Relaxed crystal structures

Bi14MoO24 (P1), relaxed in HSE06:
{"group": "P1", "cell": {"a": 8.857, "b": 8.874, "c": 10.648, "alpha": 65.72, "beta": 65.67, "gamma": 89.81}, "sites": [["Bi", "1a", 0, 0, 0], ["Bi", "1a", 0.0305, 0.4975, 0.6589], ["Bi", "1a", 0.117, 0.9272, 0.3598], ["Bi", "1a", 0.2074, 0.4101, 0.9965], ["Bi", "1a", 0.249, 0.8341, 0.6583], ["Bi", "1a", 0.3406, 0.3428, 0.3174], ["Bi", "1a", 0.4079, 0.7986, 0.0036], ["Bi", "1a", 0.546, 0.7525, 0.312], ["Bi", "1a", 0.6075, 0.2054, 0], ["Bi", "1a", 0.6878, 0.7108, 0.6659], ["Bi", "1a", 0.749, 0.1414, 0.3154], ["Bi", "1a", 0.8247, 0.6237, 0.967], ["Bi", "1a", 0.9054, 0.0514, 0.6655], ["Bi", "1a", 0.9532, 0.5517, 0.3107], ["Mo", "1a", 0.4946, 0.2981, 0.6348], ["O", "1a", 0.0126, 0.8713, 0.8172], ["O", "1a", 0.0771, 0.5827, 0.8112], ["O", "1a", 0.0972, 0.4, 0.4121], ["O", "1a", 0.1461, 0.7636, 0.1647], ["O", "1a", 0.1651, 0.0273, 0.5075], ["O", "1a", 0.2259, 0.7338, 0.5073], ["O", "1a", 0.2818, 0.2103, 0.7091], ["O", "1a", 0.2969, 0.2801, 0.1648], ["O", "1a", 0.3596, 0.6486, 0.9043], ["O", "1a", 0.4837, 0.9455, 0.1584], ["O", "1a", 0.4679, 0.6028, 0.1555], ["O", "1a", 0.51, 0.4565, 0.6911], ["O", "1a", 0.5829, 0.3884, 0.4331], ["O", "1a", 0.5973, 0.9013, 0.4105], ["O", "1a", 0.6057, 0.1426, 0.6984], ["O", "1a", 0.6516, 0.2661, 0.1513], ["O", "1a", 0.7192, 0.8116, 0.8206], ["O", "1a", 0.7799, 0.5184, 0.8137], ["O", "1a", 0.803, 0.7859, 0.1467], ["O", "1a", 0.8514, 0.1515, 0.9041], ["O", "1a", 0.8721, 0.9692, 0.5075], ["O", "1a", 0.9305, 0.6734, 0.5076], ["O", "1a", 0.9626, 0.0925, 0.1688], ["O", "1a", 0.9944, 0.4613, 0.1423]]}

MoSb14O24 (P1), relaxed in HSE06:
{"group": "P1", "cell": {"a": 9.121, "b": 8.932, "c": 11.256, "alpha": 66.85, "beta": 66.11, "gamma": 88.52}, "sites": [["Sb", "1a", 0, 0, 0], ["Sb", "1a", 0.0399, 0.494, 0.6498], ["Sb", "1a", 0.1156, 0.8916, 0.3974], ["Sb", "1a", 0.2229, 0.3739, 1.0176], ["Sb", "1a", 0.2411, 0.7986, 0.6588], ["Sb", "1a", 0.3441, 0.3516, 0.2901], ["Sb", "1a", 0.3878, 0.7446, 0.0087], ["Sb", "1a", 0.608, 0.7584, 0.2699], ["Sb", "1a", 0.6293, 0.1588, 0.0077], ["Sb", "1a", 0.7101, 0.6499, 0.6648], ["Sb", "1a", 0.7528, 0.1205, 0.2834], ["Sb", "1a", 0.8744, 0.6516, 0.9055], ["Sb", "1a", 0.9005, 0.0461, 0.6264], ["Sb", "1a", 0.9899, 0.5331, 0.2711], ["Mo", "1a", 0.5589, 0.2796, 0.6276], ["O", "1a", 0.0586, 0.8316, 0.8212], ["O", "1a", 0.0745, 0.573, 0.7857], ["O", "1a", 0.1223, 0.4059, 0.3654], ["O", "1a", 0.1605, 0.7256, 0.1402], ["O", "1a", 0.1543, -0.034, 0.5327], ["O", "1a", 0.22, 0.6965, 0.5196], ["O", "1a", 0.3638, 0.2226, 0.756], ["O", "1a", 0.3017, 0.2708, 0.1656], ["O", "1a", 0.3575, 0.5937, 0.9278], ["O", "1a", 0.536, 0.9252, 0.1391], ["O", "1a", 0.4501, 0.5774, 0.1473], ["O", "1a", 0.6617, 0.4476, 0.6329], ["O", "1a", 0.5554, 0.3456, 0.4648], ["O", "1a", 0.6418, 0.8931, 0.3617], ["O", "1a", 0.6679, 0.1054, 0.6525], ["O", "1a", 0.6541, 0.2217, 0.1467], ["O", "1a", 0.8033, 0.809, 0.7585], ["O", "1a", 0.802, 0.5029, 0.7929], ["O", "1a", 0.8364, 0.7964, 0.1265], ["O", "1a", 0.8548, 0.1242, 0.9197], ["O", "1a", 0.9157, 0.9958, 0.4665], ["O", "1a", 0.9434, 0.6739, 0.5232], ["O", "1a", 0.9538, 0.0876, 0.1472], ["O", "1a", 1.0268, 0.4374, 0.1331]]}

WSb14O24 (P1), relaxed in HSE06:
{"group": "P1", "cell": {"a": 9.094, "b": 8.937, "c": 11.261, "alpha": 66.82, "beta": 66.13, "gamma": 88.36}, "sites": [["Sb", "1a", 0, 0, 0], ["Sb", "1a", 0.0383, 0.4935, 0.6507], ["Sb", "1a", 0.1141, 0.8908, 0.3984], ["Sb", "1a", 0.223, 0.3741, 1.0173], ["Sb", "1a", 0.2404, 0.7973, 0.6596], ["Sb", "1a", 0.3444, 0.3509, 0.2904], ["Sb", "1a", 0.3876, 0.744, 0.0094], ["Sb", "1a", 0.6072, 0.7595, 0.27], ["Sb", "1a", 0.6278, 0.1595, 0.0077], ["Sb", "1a", 0.7084, 0.6531, 0.6656], ["Sb", "1a", 0.7525, 0.1217, 0.2828], ["Sb", "1a", 0.8734, 0.6512, 0.9065], ["Sb", "1a", 0.9002, 0.0459, 0.627], ["Sb", "1a", 0.989, 0.5333, 0.2709], ["W", "1a", 0.5575, 0.2826, 0.6257], ["O", "1a", 0.0576, 0.831, 0.8216], ["O", "1a", 0.0735, 0.5721, 0.7866], ["O", "1a", 0.1216, 0.4055, 0.3654], ["O", "1a", 0.1599, 0.7254, 0.1406], ["O", "1a", 0.1527, -0.035, 0.5339], ["O", "1a", 0.2187, 0.6957, 0.5208], ["O", "1a", 0.3574, 0.2269, 0.752], ["O", "1a", 0.3017, 0.2708, 0.1655], ["O", "1a", 0.3579, 0.5936, 0.9279], ["O", "1a", 0.5347, 0.9263, 0.1389], ["O", "1a", 0.45, 0.5766, 0.1481], ["O", "1a", 0.6582, 0.4501, 0.6334], ["O", "1a", 0.5592, 0.3502, 0.4587], ["O", "1a", 0.6412, 0.8947, 0.3613], ["O", "1a", 0.6654, 0.106, 0.6535], ["O", "1a", 0.653, 0.2229, 0.1462], ["O", "1a", 0.802, 0.8092, 0.7589], ["O", "1a", 0.7999, 0.5037, 0.7934], ["O", "1a", 0.8358, 0.7969, 0.1264], ["O", "1a", 0.8541, 0.1248, 0.9197], ["O", "1a", 0.9136, 0.9955, 0.4677], ["O", "1a", 0.9414, 0.6743, 0.5241], ["O", "1a", 0.9539, 0.0879, 0.1469], ["O", "1a", 1.0264, 0.4386, 0.1323]]}

Bi14WO24 (P1), relaxed in HSE06:
{"group": "P1", "cell": {"a": 8.865, "b": 8.884, "c": 10.664, "alpha": 114.28, "beta": 114.37, "gamma": 89.79}, "sites": [["Bi", "1a", 0, 0, 0], ["Bi", "1a", 0.03, 0.4973, 0.3402], ["Bi", "1a", 0.076, 0.9458, 0.651], ["Bi", "1a", 0.1237, 0.4462, 0.0057], ["Bi", "1a", 0.2053, 0.8731, 0.3072], ["Bi", "1a", 0.2803, 0.3563, 0.6552], ["Bi", "1a", 0.3416, 0.7859, 0.0063], ["Bi", "1a", 0.4223, 0.2923, 0.341], ["Bi", "1a", 0.4833, 0.7446, 0.652], ["Bi", "1a", 0.622, 0.6991, 0.3442], ["Bi", "1a", 0.689, 0.1544, 0.6572], ["Bi", "1a", 0.7811, 0.6639, -0.001], ["Bi", "1a", 0.8225, 0.087, 0.3373], ["Bi", "1a", 0.9125, 0.5709, 0.701], ["W", "1a", 0.5352, 0.1993, 0.9751], ["O", "1a", 0.0169, 0.6264, 0.1574], ["O", "1a", 0.0353, 0.0364, 0.4833], ["O", "1a", 0.0668, 0.4042, 0.5082], ["O", "1a", 0.0994, 0.824, 0.8485], ["O", "1a", 0.1571, 0.5282, 0.848], ["O", "1a", 0.1784, 0.3459, 0.2448], ["O", "1a", 0.227, 0.7113, 0.4865], ["O", "1a", 0.2501, 0.9787, 0.1543], ["O", "1a", 0.31, 0.6856, 0.1611], ["O", "1a", 0.3784, 0.2319, 0.4922], ["O", "1a", 0.4236, 0.3563, 0.0391], ["O", "1a", 0.4313, 0.5965, 0.7503], ["O", "1a", 0.4463, 0.1085, 0.7717], ["O", "1a", 0.5616, 0.8947, 0.4954], ["O", "1a", 0.5462, 0.5518, 0.4992], ["O", "1a", 0.519, 0.0395, 0.0313], ["O", "1a", 0.6707, 0.8484, 0.245], ["O", "1a", 0.7503, 0.2874, 0.0505], ["O", "1a", 0.7322, 0.2169, 0.5046], ["O", "1a", 0.8043, 0.7639, 0.8481], ["O", "1a", 0.8643, 0.4706, 0.848], ["O", "1a", 0.8832, 0.7342, 0.5054], ["O", "1a", 0.9325, 0.0976, 0.7521], ["O", "1a", 0.953, 0.9149, 0.1517]]}

MoAs14O24 (P1), relaxed in HSE06:
{"group": "P1", "cell": {"a": 8.94, "b": 9.091, "c": 11.492, "alpha": 66.42, "beta": 65.27, "gamma": 90.35}, "sites": [["As", "1a", 0, 0, 0], ["As", "1a", 0.114, 0.5179, 0.6316], ["As", "1a", 0.0922, 0.8746, 0.3833], ["As", "1a", 0.2614, 0.4232, 0.9867], ["As", "1a", 0.3018, 0.8784, 0.5571], ["As", "1a", 0.3948, 0.4042, 0.2111], ["As", "1a", 0.4003, 0.7569, -0.022], ["As", "1a", 0.6226, 0.7944, 0.2172], ["As", "1a", 0.6867, 0.1568, -0.026], ["As", "1a", 0.732, 0.6894, 0.6121], ["As", "1a", 0.7582, 0.1096, 0.2364], ["As", "1a", 0.8865, 0.6677, 0.8312], ["As", "1a", 0.9576, 0.0144, 0.6318], ["As", "1a", 1.0473, 0.5207, 0.2382], ["Mo", "1a", 0.5002, 0.3877, 0.6019], ["O", "1a", 0.0761, 0.8604, 0.6961], ["O", "1a", 0.0701, 0.5531, 0.7783], ["O", "1a", 0.1834, 0.4208, 0.3084], ["O", "1a", 0.1871, 0.7158, 0.1136], ["O", "1a", 0.3101, 0.059, 0.4397], ["O", "1a", 0.1905, 0.7458, 0.4988], ["O", "1a", 0.328, 0.4956, 0.5952], ["O", "1a", 0.3628, 0.335, 0.0959], ["O", "1a", 0.3698, 0.6328, 0.8977], ["O", "1a", 0.5744, 0.9498, 0.0907], ["O", "1a", 0.4826, 0.6182, 0.0857], ["O", "1a", 0.6364, 0.496, 0.6405], ["O", "1a", 0.6142, 0.3863, 0.4433], ["O", "1a", 0.6376, 0.9061, 0.3122], ["O", "1a", 0.4244, 0.1917, 0.7279], ["O", "1a", 0.6969, 0.2166, 0.1012], ["O", "1a", 0.7855, 0.8601, 0.7699], ["O", "1a", 0.8221, 0.5961, 0.7295], ["O", "1a", 0.841, 0.816, 0.108], ["O", "1a", 0.8974, 0.1232, 0.9021], ["O", "1a", 0.9691, 0.9677, 0.4896], ["O", "1a", 0.9207, 0.7145, 0.4528], ["O", "1a", 0.9567, 0.0778, 0.1288], ["O", "1a", 1.0702, 0.4352, 0.1172]]}

WAs14O24 (P1), relaxed in HSE06:
{"group": "P1", "cell": {"a": 8.954, "b": 9.062, "c": 11.464, "alpha": 66.62, "beta": 65.18, "gamma": 90.37}, "sites": [["As", "1a", 0, 0, 0], ["As", "1a", 0.1105, 0.5177, 0.6332], ["As", "1a", 0.0916, 0.8761, 0.3839], ["As", "1a", 0.2618, 0.4237, 0.9866], ["As", "1a", 0.2991, 0.8798, 0.5576], ["As", "1a", 0.3936, 0.4049, 0.2122], ["As", "1a", 0.3995, 0.7583, -0.0209], ["As", "1a", 0.6223, 0.7954, 0.2174], ["As", "1a", 0.6876, 0.1583, -0.0261], ["As", "1a", 0.7326, 0.6918, 0.6116], ["As", "1a", 0.7588, 0.1114, 0.2368], ["As", "1a", 0.8843, 0.6692, 0.8328], ["As", "1a", 0.9557, 0.0158, 0.6335], ["As", "1a", 0.0464, 0.5215, 0.2391], ["W", "1a", 0.4995, 0.3896, 0.6011], ["O", "1a", 0.0739, 0.8614, 0.6978], ["O", "1a", 0.0679, 0.5535, 0.7797], ["O", "1a", 0.1821, 0.4215, 0.3095], ["O", "1a", 0.1862, 0.7169, 0.1147], ["O", "1a", 0.3044, 0.0589, 0.4397], ["O", "1a", 0.1884, 0.7454, 0.5002], ["O", "1a", 0.3252, 0.4951, 0.5963], ["O", "1a", 0.3625, 0.3354, 0.0962], ["O", "1a", 0.3699, 0.6338, 0.8979], ["O", "1a", 0.5748, 0.9513, 0.0907], ["O", "1a", 0.4813, 0.6191, 0.087], ["O", "1a", 0.6368, 0.497, 0.6399], ["O", "1a", 0.6144, 0.39, 0.4386], ["O", "1a", 0.6375, 0.9077, 0.3127], ["O", "1a", 0.4244, 0.1897, 0.7279], ["O", "1a", 0.6978, 0.2185, 0.1014], ["O", "1a", 0.7837, 0.8615, 0.7721], ["O", "1a", 0.8217, 0.598, 0.7293], ["O", "1a", 0.8404, 0.8162, 0.108], ["O", "1a", 0.898, 0.1238, 0.9019], ["O", "1a", 0.9653, 0.9665, 0.4924], ["O", "1a", 0.9206, 0.7155, 0.4523], ["O", "1a", 0.9568, 0.0785, 0.1291], ["O", "1a", 0.0703, 0.4358, 0.1173]]}

As4O6 (Fd-3m), relaxed in HSE06:
{"group": "Fd-3m", "origin": 2, "cell": {"a": 11.695}, "sites": [["As", "32e", 0.2221, 0.2221, 0.2221], ["O", "48f", 0.2896, 0.125, 0.125]]}
